Relaxed structures: ZrVTe4

In a sheet of ZrVTe4, one Te atom in 24 (next to 1 V and 2 Zr) was replaced by As or Br. All runs used one cell of 36 atoms, in which the atoms and the in-plane lattice relaxed.

A sheet of ZrVTe4, spin-polarized, relaxed in PBEsol:
36
Lattice="6.3964 11.1378 0 -12.7928 0 0 0 0 16.6104" pbc="T T F"
Te -11.646 1.856 6.471
Te -5.25 1.856 6.471
Te -5.25 5.569 6.471
Te 1.147 5.569 6.471
Te -5.25 9.282 6.471
Te 1.147 9.282 6.471
Te -8.638 0 6.565
Te -2.242 0 6.565
Te -8.638 3.713 6.565
Te -2.242 3.713 6.565
Te -2.242 7.425 6.565
Te 4.155 7.425 6.565
Zr -6.396 0 8.305
Zr 0 0 8.305
V -9.595 1.856 8.305
V -3.198 1.856 8.305
Zr -6.396 3.713 8.305
Zr 0 3.713 8.305
V -3.198 5.569 8.305
V 3.198 5.569 8.305
Zr -6.396 7.425 8.305
Zr 0 7.425 8.305
V -3.198 9.282 8.305
V 3.198 9.282 8.305
Te -10.551 0 10.045
Te -4.155 0 10.045
Te -10.551 3.713 10.045
Te -4.155 3.713 10.045
Te -4.155 7.425 10.045
Te 2.242 7.425 10.045
Te -7.543 1.856 10.139
Te -1.147 1.856 10.139
Te -7.543 5.569 10.139
Te -1.147 5.569 10.139
Te -1.147 9.282 10.139
Te 5.25 9.282 10.139

As substituting for Te (next to 1 V and 2 Zr) in a sheet of ZrVTe4, 1 in 24, spin-polarized, relaxed in PBEsol (doubtful):
36
Lattice="6.3636 11.0856 0 -12.7271 0 0 0 0 16.6104" pbc="T T F"
Te -5.199 1.848 6.445
Te -11.558 1.848 6.497
Te -8.608 3.713 6.541
Te -5.235 5.527 6.472
Te 1.14 5.562 6.483
Te -2.217 7.392 6.532
Te 4.146 7.389 6.532
Te -5.223 9.219 6.483
Te 1.129 9.254 6.472
Te -2.245 11.068 6.541
Te -2.232 3.715 6.596
Te 4.131 11.066 6.596
Zr -6.388 0.026 8.31
V -9.406 1.848 8.328
V -3.224 1.848 8.316
Zr -6.388 3.669 8.31
Zr 0.016 3.707 8.32
V -3.174 5.634 8.317
V 3.177 5.599 8.313
Zr -6.378 7.358 8.333
Zr -0.015 7.423 8.333
V 3.19 9.147 8.317
V -3.187 9.181 8.313
Zr -6.348 11.074 8.32
As -7.569 1.848 9.826
Te -10.467 0.003 10.038
Te -10.467 3.693 10.038
Te -4.141 3.703 10.039
Te 2.223 11.077 10.039
Te -1.141 1.848 10.136
Te -4.15 7.406 10.098
Te 2.214 7.375 10.098
Te -7.511 5.502 10.17
Te -1.147 5.549 10.158
Te 5.217 9.232 10.158
Te -1.148 9.279 10.17

As substituting for Te (next to 1 V and 2 Zr) in a sheet of ZrVTe4, 1 in 24, spin-polarized, relaxed in r2SCAN (doubtful):
36
Lattice="6.5985 11.471 0 -13.197 0 0 0 0 16.6104" pbc="T T F"
Te -11.97 1.912 6.545
Te -5.428 1.912 6.47
Te -5.46 5.694 6.495
Te 1.16 5.758 6.511
Te -2.285 7.595 6.544
Te 4.313 7.7 6.544
Te -5.439 9.537 6.511
Te 1.139 9.601 6.495
Te -2.272 0.023 6.59
Te -2.272 3.801 6.59
Te -8.947 3.864 6.611
Te -2.349 11.431 6.611
Zr -6.635 0.042 8.312
V -3.319 1.912 8.32
Zr -6.635 3.782 8.312
Zr 0.029 3.837 8.342
V -3.299 5.715 8.304
V 3.297 5.893 8.306
Zr -6.613 7.621 8.311
Zr -0.015 7.674 8.311
V -3.301 9.402 8.306
V 3.299 9.58 8.304
Zr -6.569 11.458 8.342
V -9.774 1.912 8.388
As -7.822 1.912 9.796
Te -4.327 0.015 10.044
Te -4.327 3.808 10.044
Te -10.845 3.862 9.997
Te -4.246 11.432 9.997
Te -1.161 1.912 10.125
Te -7.776 5.729 10.119
Te -1.156 5.737 10.127
Te -4.314 7.594 10.057
Te 2.284 7.701 10.057
Te -1.178 9.566 10.119
Te 5.442 9.558 10.127

Br substituting for Te (next to 1 V and 2 Zr) in a sheet of ZrVTe4, 1 in 24, spin-polarized, relaxed in PBEsol:
36
Lattice="6.4176 11.163 0 -12.8351 0 0 0 0 16.6104" pbc="T T F"
Te -8.636 0.053 6.536
Te -11.731 1.861 6.467
Te -5.264 1.861 6.452
Te -8.636 3.668 6.536
Te 1.15 5.536 6.501
Te -5.257 5.604 6.47
Te -5.267 9.348 6.501
Te 1.161 9.28 6.47
Te -2.245 0.028 6.55
Te -2.245 3.693 6.55
Te 4.125 7.425 6.686
Te -2.292 7.459 6.686
Zr -0.031 0.026 8.335
V -9.738 1.861 8.293
V -3.27 1.861 8.331
Zr -0.031 3.695 8.335
Zr -6.347 3.751 8.283
V -9.604 5.368 8.302
V -3.186 5.443 8.32
Zr 0.023 7.422 8.319
Zr -6.395 7.462 8.319
V 3.232 9.441 8.32
V -3.187 9.516 8.302
Zr 0.071 11.133 8.283
Br -7.574 1.861 9.824
Te 2.317 7.406 9.953
Te -4.1 7.478 9.953
Te -10.617 0.039 10.093
Te -4.203 0.009 10.107
Te -10.617 3.682 10.093
Te -4.203 3.712 10.107
Te -7.544 5.551 10.121
Te -1.126 9.333 10.121
Te -1.196 1.861 10.167
Te -1.152 5.575 10.15
Te 5.265 9.309 10.15

Br substituting for Te (next to 1 V and 2 Zr) in a sheet of ZrVTe4, 1 in 24, spin-polarized, relaxed in r2SCAN:
36
Lattice="6.64 11.5359 0 -13.28 0 0 0 0 16.6104" pbc="T T F"
Te -12.166 1.923 6.499
Te -5.476 1.923 6.481
Te 1.172 5.723 6.53
Te -5.464 5.788 6.495
Te 1.176 9.594 6.495
Te -5.468 9.658 6.53
Te -8.928 0.045 6.565
Te -2.311 0.018 6.58
Te -8.928 3.8 6.565
Te -2.311 3.827 6.58
Te -2.348 7.703 6.684
Te 4.292 7.679 6.684
Zr -0.016 0.025 8.342
V -10.066 1.923 8.305
V -3.378 1.923 8.335
Zr -0.016 3.82 8.342
Zr -6.557 3.893 8.273
V -9.936 5.57 8.302
V -3.293 5.635 8.32
Zr -6.632 7.717 8.312
Zr 0.007 7.664 8.312
V 3.347 9.746 8.32
V -3.296 9.811 8.302
Zr 0.083 11.488 8.273
Br -7.809 1.923 9.802
Te -4.268 7.725 9.924
Te 2.372 7.656 9.924
Te -10.992 0.029 10.083
Te -4.369 0.004 10.091
Te -1.213 1.923 10.136
Te -10.992 3.816 10.083
Te -4.369 3.841 10.091
Te -7.789 5.738 10.089
Te -1.174 5.757 10.124
Te -1.149 9.643 10.089
Te 5.466 9.624 10.124
